Relaxed structures from a DFT study of the etch step *MgBr + HBr(g) → *MgBr-Br + H (on 1 O) (HBr splitting its H-Br bond; once the site has reacted with 1 HBr) on bare MgO(100)

They can include metastable forms, forms that only their symmetry keeps from distorting, and reference structures, such as a clean host or a free molecule. Many lattices were held, and may come from another functional. Learned potentials proposed many of the starting structures, and made any amorphous part.

A slab (2 Br, 2 H, 48 Mg and 48 O atoms), relaxed in r2SCAN+rVV10 with the first 32 atoms held:
100
Lattice="11.8655 0 0 0 11.8655 0 0 0 20" pbc="T T F"
O 1.464 1.476 6
O 4.431 1.476 6
O 7.397 1.476 6
O 10.364 1.476 6
Mg 2.948 2.96 6.04
Mg 5.915 2.96 6.04
Mg 8.881 2.96 6.04
Mg 11.847 2.96 6.04
O 1.464 4.442 6
O 4.431 4.442 6
O 7.397 4.442 6
O 10.364 4.442 6
Mg 2.948 5.926 6.04
Mg 5.915 5.926 6.04
Mg 8.881 5.926 6.04
Mg 11.847 5.926 6.04
O 1.464 7.408 6
O 4.431 7.408 6
O 7.397 7.408 6
O 10.364 7.408 6
Mg 2.948 8.892 6.04
Mg 5.915 8.892 6.04
Mg 8.881 8.892 6.04
Mg 11.847 8.892 6.04
O 1.464 10.375 6
O 4.431 10.375 6
O 7.397 10.375 6
O 10.364 10.375 6
Mg 2.948 11.859 6.04
Mg 5.915 11.859 6.04
Mg 8.881 11.859 6.04
Mg 11.847 11.859 6.04
Mg 1.477 1.475 8.126
Mg 4.423 1.473 8.123
Mg 7.386 1.487 8.107
Mg 10.373 1.476 8.125
O 2.951 2.965 8.109
O 5.916 2.963 8.108
O 8.878 2.959 8.109
O 11.846 2.961 8.111
Mg 1.469 4.436 8.116
Mg 4.429 4.44 8.113
Mg 7.393 4.44 8.114
Mg 10.366 4.439 8.112
O 2.949 5.924 8.11
O 5.915 5.925 8.111
O 8.88 5.931 8.115
O 11.846 5.93 8.114
Mg 1.477 7.402 8.108
Mg 4.429 7.408 8.116
Mg 7.386 7.399 8.108
Mg 10.365 7.402 8.12
O 2.944 8.887 8.111
O 5.923 8.888 8.111
O 8.897 8.907 8.135
O 11.825 8.901 8.131
Mg 1.471 10.389 8.138
Mg 4.423 10.383 8.118
Mg 7.39 10.375 8.12
Mg 10.374 10.384 8.057
O 8.893 11.838 8.131
O 11.829 11.843 8.146
O 2.946 11.859 8.121
O 5.924 11.858 8.11
Mg 8.811 0.068 10.186
O 1.482 1.511 10.207
O 4.447 1.486 10.208
O 7.385 1.489 10.218
O 10.348 1.47 10.196
Mg 2.955 2.958 10.198
Mg 5.909 2.962 10.189
Mg 8.88 2.969 10.187
Mg 11.852 2.97 10.194
O 1.465 4.448 10.223
O 4.433 4.445 10.224
O 7.399 4.443 10.224
O 10.364 4.443 10.223
Mg 2.953 5.921 10.19
Mg 5.906 5.92 10.191
Mg 8.88 5.908 10.191
Mg 11.853 5.907 10.19
O 1.477 7.39 10.219
O 4.431 7.407 10.225
O 7.385 7.394 10.226
O 10.364 7.416 10.236
Mg 0.058 8.82 10.185
Mg 8.806 8.82 10.188
Mg 2.96 8.901 10.198
Mg 5.895 8.893 10.19
O 1.438 10.357 10.205
O 4.446 10.364 10.196
O 7.41 10.376 10.235
Mg 5.893 11.862 10.189
Mg 0.071 0.09 10.298
Mg 2.97 11.86 10.298
O 10.304 10.315 10.374
H 10.483 10.482 11.334
Br 11.395 11.538 13.01
H 1.471 11.577 13.108
Br 3.006 11.686 13.112

A slab (2 Br, 2 H, 48 Mg and 48 O atoms), relaxed in r2SCAN+rVV10 with the first 32 atoms held:
100
Lattice="11.8655 0 0 0 11.8655 0 0 0 20" pbc="T T F"
O 1.464 1.476 6
O 4.431 1.476 6
O 7.397 1.476 6
O 10.364 1.476 6
Mg 2.948 2.96 6.04
Mg 5.915 2.96 6.04
Mg 8.881 2.96 6.04
Mg 11.847 2.96 6.04
O 1.464 4.442 6
O 4.431 4.442 6
O 7.397 4.442 6
O 10.364 4.442 6
Mg 2.948 5.926 6.04
Mg 5.915 5.926 6.04
Mg 8.881 5.926 6.04
Mg 11.847 5.926 6.04
O 1.464 7.408 6
O 4.431 7.408 6
O 7.397 7.408 6
O 10.364 7.408 6
Mg 2.948 8.892 6.04
Mg 5.915 8.892 6.04
Mg 8.881 8.892 6.04
Mg 11.847 8.892 6.04
O 1.464 10.375 6
O 4.431 10.375 6
O 7.397 10.375 6
O 10.364 10.375 6
Mg 2.948 11.859 6.04
Mg 5.915 11.859 6.04
Mg 8.881 11.859 6.04
Mg 11.847 11.859 6.04
Mg 1.466 1.481 8.127
Mg 4.437 1.483 8.111
Mg 7.392 1.485 8.109
Mg 10.364 1.48 8.115
O 2.952 2.958 8.107
O 5.914 2.961 8.107
O 8.874 2.964 8.1
O 11.851 2.961 8.106
Mg 1.47 4.442 8.108
Mg 4.433 4.445 8.112
Mg 7.394 4.44 8.108
Mg 10.362 4.442 8.107
O 2.952 5.921 8.105
O 5.918 5.919 8.103
O 8.879 5.927 8.108
O 11.843 5.928 8.104
Mg 1.486 7.405 8.12
Mg 4.431 7.406 8.12
Mg 7.384 7.398 8.106
Mg 10.357 7.395 8.111
O 2.932 8.903 8.143
O 5.921 8.889 8.11
O 8.894 8.898 8.124
O 11.842 8.914 8.148
Mg 1.47 10.373 8.102
Mg 4.424 10.366 8.125
Mg 7.392 10.376 8.12
Mg 10.368 10.386 8.09
O 8.89 11.844 8.131
O 2.93 11.852 8.134
O 5.919 11.863 8.107
O 11.849 11.837 8.17
Mg 3.03 0.056 10.212
Mg 8.812 0.07 10.219
O 1.498 1.51 10.223
O 4.448 1.493 10.217
O 7.382 1.49 10.218
O 10.336 1.511 10.156
Mg 2.955 2.981 10.192
Mg 5.915 2.965 10.192
Mg 8.878 2.975 10.184
Mg 11.845 2.997 10.189
O 1.466 4.445 10.213
O 4.433 4.438 10.219
O 7.399 4.441 10.22
O 10.364 4.447 10.213
Mg 2.954 5.914 10.197
Mg 5.916 5.913 10.19
Mg 8.877 5.905 10.189
Mg 11.853 5.897 10.184
O 1.463 7.383 10.182
O 4.468 7.373 10.195
O 7.388 7.391 10.215
O 10.349 7.389 10.222
Mg 11.851 8.743 10.196
Mg 8.799 8.818 10.183
Mg 5.908 8.893 10.2
O 4.439 10.393 10.173
O 7.407 10.375 10.229
Mg 5.91 11.856 10.191
O 10.303 10.268 10.284
O 1.36 10.431 10.328
Mg 11.856 0.19 10.356
Mg 3.059 8.792 10.368
H 1.569 10.261 11.3
H 10.448 10.506 11.256
Br 11.068 11.598 12.848
Br 2.652 9.314 12.861

A slab (2 Br, 2 H, 48 Mg and 48 O atoms), relaxed in r2SCAN+rVV10 with the first 32 atoms held:
100
Lattice="11.8655 0 0 0 11.8655 0 0 0 20" pbc="T T F"
O 1.464 1.476 6
O 4.431 1.476 6
O 7.397 1.476 6
O 10.364 1.476 6
Mg 2.948 2.96 6.04
Mg 5.915 2.96 6.04
Mg 8.881 2.96 6.04
Mg 11.847 2.96 6.04
O 1.464 4.442 6
O 4.431 4.442 6
O 7.397 4.442 6
O 10.364 4.442 6
Mg 2.948 5.926 6.04
Mg 5.915 5.926 6.04
Mg 8.881 5.926 6.04
Mg 11.847 5.926 6.04
O 1.464 7.408 6
O 4.431 7.408 6
O 7.397 7.408 6
O 10.364 7.408 6
Mg 2.948 8.892 6.04
Mg 5.915 8.892 6.04
Mg 8.881 8.892 6.04
Mg 11.847 8.892 6.04
O 1.464 10.375 6
O 4.431 10.375 6
O 7.397 10.375 6
O 10.364 10.375 6
Mg 2.948 11.859 6.04
Mg 5.915 11.859 6.04
Mg 8.881 11.859 6.04
Mg 11.847 11.859 6.04
Mg 1.483 1.478 8.123
Mg 4.433 1.478 8.121
Mg 7.395 1.48 8.12
Mg 10.347 1.479 8.122
O 2.951 2.963 8.107
O 5.914 2.967 8.103
O 8.878 2.964 8.107
O 11.847 2.959 8.104
Mg 1.468 4.435 8.109
Mg 4.435 4.439 8.112
Mg 7.393 4.438 8.111
Mg 10.361 4.438 8.11
O 2.949 5.927 8.109
O 5.915 5.924 8.106
O 8.88 5.928 8.109
O 11.848 5.931 8.114
Mg 1.478 7.395 8.112
Mg 4.442 7.401 8.108
Mg 7.388 7.403 8.108
Mg 10.353 7.395 8.111
O 2.929 8.896 8.13
O 5.914 8.884 8.102
O 8.901 8.897 8.129
O 11.847 8.906 8.142
Mg 1.478 10.384 8.087
Mg 4.43 10.388 8.124
Mg 7.399 10.387 8.122
Mg 10.351 10.387 8.088
O 2.933 11.847 8.141
O 8.895 11.849 8.141
O 5.914 11.864 8.106
O 11.847 11.828 8.151
Mg 11.846 0.138 10.213
O 1.467 1.494 10.188
O 4.457 1.51 10.206
O 7.368 1.511 10.205
O 10.359 1.494 10.189
Mg 2.951 2.972 10.196
Mg 5.914 2.969 10.193
Mg 8.874 2.973 10.195
Mg 11.848 2.978 10.186
O 1.465 4.443 10.217
O 4.43 4.449 10.219
O 7.398 4.449 10.219
O 10.364 4.443 10.216
Mg 2.957 5.908 10.191
Mg 5.915 5.919 10.191
Mg 8.873 5.907 10.191
Mg 11.849 5.885 10.192
O 1.481 7.391 10.229
O 4.446 7.393 10.215
O 7.386 7.394 10.215
O 10.349 7.391 10.227
Mg 11.847 8.737 10.181
Mg 3.034 8.833 10.201
Mg 8.796 8.835 10.202
Mg 5.918 8.901 10.188
O 4.434 10.362 10.181
O 7.396 10.363 10.176
Mg 5.913 11.858 10.198
O 1.381 10.292 10.301
O 10.451 10.296 10.301
Mg 3.056 0.089 10.367
Mg 8.769 0.091 10.362
H 1.592 10.48 11.275
H 10.231 10.482 11.274
Br 2.502 11.337 12.872
Br 9.292 11.319 12.867

A slab (2 Br, 2 H, 48 Mg and 48 O atoms), relaxed in r2SCAN+rVV10 with the first 32 atoms held:
100
Lattice="11.8655 0 0 0 11.8655 0 0 0 20" pbc="T T F"
O 1.464 1.476 6
O 4.431 1.476 6
O 7.397 1.476 6
O 10.364 1.476 6
Mg 2.948 2.96 6.04
Mg 5.915 2.96 6.04
Mg 8.881 2.96 6.04
Mg 11.847 2.96 6.04
O 1.464 4.442 6
O 4.431 4.442 6
O 7.397 4.442 6
O 10.364 4.442 6
Mg 2.948 5.926 6.04
Mg 5.915 5.926 6.04
Mg 8.881 5.926 6.04
Mg 11.847 5.926 6.04
O 1.464 7.408 6
O 4.431 7.408 6
O 7.397 7.408 6
O 10.364 7.408 6
Mg 2.948 8.892 6.04
Mg 5.915 8.892 6.04
Mg 8.881 8.892 6.04
Mg 11.847 8.892 6.04
O 1.464 10.375 6
O 4.431 10.375 6
O 7.397 10.375 6
O 10.364 10.375 6
Mg 2.948 11.859 6.04
Mg 5.915 11.859 6.04
Mg 8.881 11.859 6.04
Mg 11.847 11.859 6.04
Mg 1.464 1.48 8.114
Mg 4.436 1.482 8.111
Mg 7.398 1.478 8.123
Mg 10.352 1.47 8.141
O 2.954 2.965 8.099
O 5.912 2.965 8.105
O 8.878 2.963 8.111
O 11.841 2.963 8.105
Mg 1.467 4.436 8.107
Mg 4.436 4.439 8.108
Mg 7.395 4.438 8.112
Mg 10.359 4.439 8.109
O 2.951 5.925 8.107
O 5.916 5.923 8.106
O 8.88 5.93 8.11
O 11.848 5.932 8.112
Mg 1.477 7.393 8.105
Mg 4.444 7.396 8.1
Mg 7.393 7.406 8.113
Mg 10.352 7.401 8.116
O 2.939 8.891 8.118
O 5.907 8.883 8.102
O 8.905 8.901 8.138
O 11.848 8.905 8.142
Mg 1.464 10.384 8.09
Mg 4.434 10.381 8.118
Mg 7.403 10.385 8.117
Mg 10.358 10.396 8.103
O 2.938 11.844 8.13
O 5.907 11.864 8.105
O 8.896 11.85 8.148
O 11.847 11.833 8.17
O 1.489 1.512 10.15
O 7.376 10.359 10.141
Mg 3.014 0.071 10.239
O 4.441 1.492 10.215
O 7.36 1.511 10.208
O 10.345 1.507 10.222
Mg 2.949 2.972 10.183
Mg 5.912 2.966 10.192
Mg 8.872 2.977 10.199
Mg 11.849 2.988 10.186
O 1.466 4.445 10.214
O 4.43 4.443 10.218
O 7.398 4.45 10.22
O 10.364 4.45 10.215
Mg 2.956 5.902 10.187
Mg 5.918 5.916 10.19
Mg 8.876 5.913 10.192
Mg 11.848 5.89 10.19
O 1.483 7.381 10.223
O 4.449 7.39 10.213
O 7.386 7.393 10.219
O 10.354 7.4 10.23
Mg 11.863 8.742 10.18
Mg 3.036 8.814 10.174
Mg 8.793 8.844 10.233
Mg 5.921 8.898 10.185
O 1.523 10.248 10.239
O 4.419 10.372 10.224
Mg 5.912 11.856 10.196
O 10.501 10.315 10.34
Mg 8.756 0.084 10.376
Mg 11.847 0.18 10.354
H 1.428 10.488 11.218
H 10.24 10.444 11.306
Br 8.967 11.062 12.846
Br 1.031 11.575 12.829

A slab (2 Br, 2 H, 48 Mg and 48 O atoms), relaxed in r2SCAN+rVV10 with the first 32 atoms held:
100
Lattice="11.8655 0 0 0 11.8655 0 0 0 20" pbc="T T F"
O 1.464 1.476 6
O 4.431 1.476 6
O 7.397 1.476 6
O 10.364 1.476 6
Mg 2.948 2.96 6.04
Mg 5.915 2.96 6.04
Mg 8.881 2.96 6.04
Mg 11.847 2.96 6.04
O 1.464 4.442 6
O 4.431 4.442 6
O 7.397 4.442 6
O 10.364 4.442 6
Mg 2.948 5.926 6.04
Mg 5.915 5.926 6.04
Mg 8.881 5.926 6.04
Mg 11.847 5.926 6.04
O 1.464 7.408 6
O 4.431 7.408 6
O 7.397 7.408 6
O 10.364 7.408 6
Mg 2.948 8.892 6.04
Mg 5.915 8.892 6.04
Mg 8.881 8.892 6.04
Mg 11.847 8.892 6.04
O 1.464 10.375 6
O 4.431 10.375 6
O 7.397 10.375 6
O 10.364 10.375 6
Mg 2.948 11.859 6.04
Mg 5.915 11.859 6.04
Mg 8.881 11.859 6.04
Mg 11.847 11.859 6.04
Mg 1.483 1.48 8.113
Mg 4.423 1.471 8.125
Mg 7.385 1.487 8.11
Mg 10.366 1.481 8.121
O 2.951 2.963 8.109
O 5.915 2.96 8.112
O 8.88 2.955 8.116
O 11.843 2.958 8.11
Mg 1.468 4.442 8.116
Mg 4.43 4.442 8.113
Mg 7.393 4.442 8.116
Mg 10.365 4.446 8.112
O 2.951 5.921 8.107
O 5.915 5.924 8.11
O 8.878 5.929 8.113
O 11.846 5.926 8.114
Mg 1.471 7.407 8.117
Mg 4.428 7.407 8.115
Mg 7.387 7.4 8.108
Mg 10.373 7.41 8.13
O 2.949 8.887 8.108
O 5.923 8.89 8.11
O 8.895 8.911 8.135
O 11.828 8.903 8.143
Mg 1.471 10.372 8.128
Mg 4.422 10.382 8.118
Mg 7.39 10.375 8.121
Mg 10.377 10.367 8.057
O 8.897 11.841 8.136
O 11.823 11.847 8.128
O 2.947 11.861 8.116
O 5.924 11.86 8.114
Mg 0.064 0.067 10.184
Mg 8.808 0.065 10.19
O 1.467 1.504 10.197
O 4.436 1.481 10.226
O 7.385 1.49 10.226
O 10.362 1.467 10.234
Mg 2.949 2.958 10.194
Mg 5.907 2.963 10.192
Mg 8.878 2.976 10.192
Mg 11.854 2.974 10.189
O 1.464 4.442 10.223
O 4.432 4.443 10.225
O 7.398 4.444 10.227
O 10.363 4.443 10.225
Mg 2.954 5.921 10.19
Mg 5.907 5.922 10.19
Mg 8.881 5.916 10.191
Mg 11.853 5.913 10.195
O 1.494 7.378 10.207
O 4.436 7.407 10.222
O 7.383 7.396 10.221
O 10.354 7.422 10.218
Mg 8.809 8.822 10.188
Mg 2.962 8.896 10.195
Mg 5.896 8.891 10.189
O 1.443 10.376 10.172
O 4.442 10.365 10.202
O 7.407 10.375 10.236
Mg 5.889 11.858 10.194
Mg 0.084 8.803 10.304
Mg 2.953 11.852 10.29
O 10.298 10.425 10.386
H 10.505 10.286 11.345
Br 11.684 9.404 12.986
H 1.391 10.609 13.04
Br 2.612 11.543 13.131

A slab (2 Br, 2 H, 48 Mg and 48 O atoms), relaxed in r2SCAN+rVV10 with the first 32 atoms held:
100
Lattice="11.8655 0 0 0 11.8655 0 0 0 20" pbc="T T F"
O 1.464 1.476 6
O 4.431 1.476 6
O 7.397 1.476 6
O 10.364 1.476 6
Mg 2.948 2.96 6.04
Mg 5.915 2.96 6.04
Mg 8.881 2.96 6.04
Mg 11.847 2.96 6.04
O 1.464 4.442 6
O 4.431 4.442 6
O 7.397 4.442 6
O 10.364 4.442 6
Mg 2.948 5.926 6.04
Mg 5.915 5.926 6.04
Mg 8.881 5.926 6.04
Mg 11.847 5.926 6.04
O 1.464 7.408 6
O 4.431 7.408 6
O 7.397 7.408 6
O 10.364 7.408 6
Mg 2.948 8.892 6.04
Mg 5.915 8.892 6.04
Mg 8.881 8.892 6.04
Mg 11.847 8.892 6.04
O 1.464 10.375 6
O 4.431 10.375 6
O 7.397 10.375 6
O 10.364 10.375 6
Mg 2.948 11.859 6.04
Mg 5.915 11.859 6.04
Mg 8.881 11.859 6.04
Mg 11.847 11.859 6.04
Mg 1.476 1.48 8.111
Mg 4.425 1.474 8.12
Mg 7.388 1.486 8.108
Mg 10.366 1.479 8.121
O 2.952 2.961 8.11
O 5.913 2.959 8.113
O 8.879 2.955 8.116
O 11.844 2.958 8.111
Mg 1.467 4.444 8.115
Mg 4.43 4.444 8.112
Mg 7.395 4.443 8.116
Mg 10.365 4.447 8.112
O 2.952 5.921 8.109
O 5.914 5.923 8.111
O 8.877 5.926 8.112
O 11.848 5.924 8.113
Mg 1.466 7.41 8.12
Mg 4.428 7.406 8.114
Mg 7.391 7.401 8.108
Mg 10.375 7.413 8.132
O 2.952 8.887 8.108
O 5.92 8.891 8.111
O 8.89 8.908 8.132
O 11.833 8.902 8.143
Mg 1.465 10.367 8.127
Mg 4.424 10.378 8.114
Mg 7.393 10.373 8.119
Mg 10.378 10.365 8.073
O 8.891 11.846 8.131
O 2.95 11.863 8.113
O 5.92 11.861 8.114
O 11.828 11.85 8.129
Mg 0.057 0.055 10.195
Mg 8.811 0.063 10.186
O 1.47 1.499 10.205
O 4.434 1.479 10.239
O 7.383 1.49 10.228
O 10.362 1.47 10.234
Mg 2.946 2.962 10.187
Mg 5.91 2.965 10.189
Mg 8.881 2.976 10.192
Mg 11.851 2.972 10.189
O 1.465 4.439 10.224
O 4.432 4.44 10.229
O 7.398 4.443 10.229
O 10.363 4.441 10.225
Mg 2.953 5.922 10.19
Mg 5.909 5.924 10.19
Mg 8.885 5.918 10.19
Mg 11.85 5.915 10.196
O 1.496 7.377 10.212
O 4.437 7.407 10.222
O 7.383 7.397 10.222
O 10.353 7.414 10.208
Mg 8.816 8.824 10.193
Mg 2.959 8.894 10.192
Mg 5.899 8.89 10.188
O 1.461 10.383 10.174
O 4.44 10.369 10.211
O 7.401 10.376 10.233
Mg 2.951 11.85 10.236
Mg 5.895 11.855 10.186
Mg 0.084 8.803 10.346
O 10.287 10.436 10.326
H 10.501 10.277 11.294
Br 11.547 9.482 12.921
Br 2.63 11.627 13.203
H 3.734 0.655 13.359

A slab (2 Br, 2 H, 48 Mg and 48 O atoms), relaxed in r2SCAN+rVV10 with the first 32 atoms held:
100
Lattice="11.8655 0 0 0 11.8655 0 0 0 20" pbc="T T F"
O 1.464 1.476 6
O 4.431 1.476 6
O 7.397 1.476 6
O 10.364 1.476 6
Mg 2.948 2.96 6.04
Mg 5.915 2.96 6.04
Mg 8.881 2.96 6.04
Mg 11.847 2.96 6.04
O 1.464 4.442 6
O 4.431 4.442 6
O 7.397 4.442 6
O 10.364 4.442 6
Mg 2.948 5.926 6.04
Mg 5.915 5.926 6.04
Mg 8.881 5.926 6.04
Mg 11.847 5.926 6.04
O 1.464 7.408 6
O 4.431 7.408 6
O 7.397 7.408 6
O 10.364 7.408 6
Mg 2.948 8.892 6.04
Mg 5.915 8.892 6.04
Mg 8.881 8.892 6.04
Mg 11.847 8.892 6.04
O 1.464 10.375 6
O 4.431 10.375 6
O 7.397 10.375 6
O 10.364 10.375 6
Mg 2.948 11.859 6.04
Mg 5.915 11.859 6.04
Mg 8.881 11.859 6.04
Mg 11.847 11.859 6.04
Mg 1.486 1.484 8.117
Mg 4.434 1.478 8.12
Mg 7.388 1.486 8.109
Mg 10.359 1.487 8.114
O 2.953 2.965 8.105
O 5.918 2.964 8.104
O 8.881 2.957 8.108
O 11.843 2.958 8.105
Mg 1.468 4.44 8.109
Mg 4.435 4.442 8.111
Mg 7.394 4.443 8.11
Mg 10.361 4.444 8.109
O 2.948 5.928 8.108
O 5.912 5.921 8.104
O 8.876 5.92 8.105
O 11.851 5.926 8.106
Mg 1.471 7.397 8.114
Mg 4.441 7.4 8.109
Mg 7.395 7.407 8.12
Mg 10.344 7.4 8.118
O 2.929 8.899 8.129
O 5.911 8.888 8.108
O 8.895 8.902 8.145
O 11.848 8.916 8.149
Mg 1.476 10.384 8.088
Mg 4.429 10.387 8.128
Mg 7.4 10.365 8.128
Mg 10.352 10.366 8.087
O 2.934 11.848 8.144
O 11.845 11.833 8.15
O 5.918 11.863 8.108
O 8.9 11.851 8.13
Mg 8.807 0.056 10.196
Mg 11.863 0.15 10.207
O 1.469 1.507 10.171
O 4.468 1.511 10.205
O 7.393 1.491 10.215
O 10.352 1.493 10.224
Mg 2.954 2.977 10.194
Mg 5.919 2.969 10.192
Mg 8.875 2.975 10.191
Mg 11.854 2.989 10.188
O 1.465 4.446 10.216
O 4.43 4.447 10.218
O 7.399 4.438 10.219
O 10.364 4.438 10.217
Mg 2.954 5.91 10.191
Mg 5.911 5.916 10.191
Mg 8.874 5.908 10.194
Mg 11.842 5.894 10.189
O 1.478 7.39 10.225
O 4.437 7.394 10.215
O 7.361 7.373 10.205
O 10.361 7.377 10.173
Mg 11.832 8.735 10.205
Mg 3.023 8.828 10.196
Mg 5.911 8.894 10.195
O 4.429 10.364 10.194
O 7.401 10.387 10.194
Mg 5.919 11.856 10.196
O 1.387 10.28 10.312
O 10.448 10.466 10.319
Mg 3.06 0.097 10.363
Mg 8.768 8.787 10.364
H 10.252 10.248 11.286
H 1.576 10.502 11.281
Br 9.416 9.237 12.867
Br 2.393 11.518 12.864
